Relaxed crystal structures

K2PdH2 (I4/mmm), relaxed in r2SCAN:
{"group": "I4/mmm", "cell": {"a": 4.096, "c": 12.301}, "sites": [["K", "4e", 0, 0, 0.3649], ["Pd", "2a", 0, 0, 0], ["H", "4e", 0, 0, 0.1375]]}

KGeH3 (R3m), relaxed in r2SCAN:
{"group": "R3m", "cell": {"a": 4.9, "c": 13.501}, "sites": [["K", "3a", 0, 0, 0.5], ["Ge", "3a", 0, 0, -0.0097], ["H", "9b", 0.8438, 0.1562, 0.0545]]}

KGaSbH (P3m1), relaxed in r2SCAN:
{"group": "P3m1", "cell": {"a": 4.349, "c": 6.008}, "sites": [["K", "1a", 0, 0, 0], ["Sb", "1b", "1/3", "2/3", 0.4389], ["Ga", "1c", "2/3", "1/3", 0.5922], ["H", "1c", "2/3", "1/3", 0.8634]]}

KInSbH (P3m1), relaxed in r2SCAN:
{"group": "P3m1", "cell": {"a": 4.598, "c": 6.13}, "sites": [["K", "1a", 0, 0, 0], ["Sb", "1b", "1/3", "2/3", 0.406], ["In", "1c", "2/3", "1/3", 0.571], ["H", "1c", "2/3", "1/3", 0.8686]]}

KGe2H (P3m1), relaxed in r2SCAN:
{"group": "P3m1", "cell": {"a": 4.079, "c": 6.017}, "sites": [["K", "1a", 0, 0, 0], ["Ge", "1b", "1/3", "2/3", 0.4205], ["Ge", "1c", "2/3", "1/3", 0.5659], ["H", "1c", "2/3", "1/3", 0.8341]]}

KSnSiH (P3m1), relaxed in r2SCAN:
{"group": "P3m1", "cell": {"a": 4.285, "c": 6.098}, "sites": [["K", "1a", 0, 0, 0], ["Sn", "1b", "1/3", "2/3", 0.4468], ["Si", "1c", "2/3", "1/3", 0.6043], ["H", "1c", "2/3", "1/3", 0.8574]]}

KGe2H (P63mc), relaxed in r2SCAN:
{"group": "P6_3mc", "cell": {"a": 4.065, "c": 12.223}, "sites": [["K", "2a", 0, 0, 0], ["Ge", "2b", "1/3", "2/3", 0.2103], ["Ge", "2b", "2/3", "1/3", 0.2823], ["H", "2b", "2/3", "1/3", 0.4142]]}
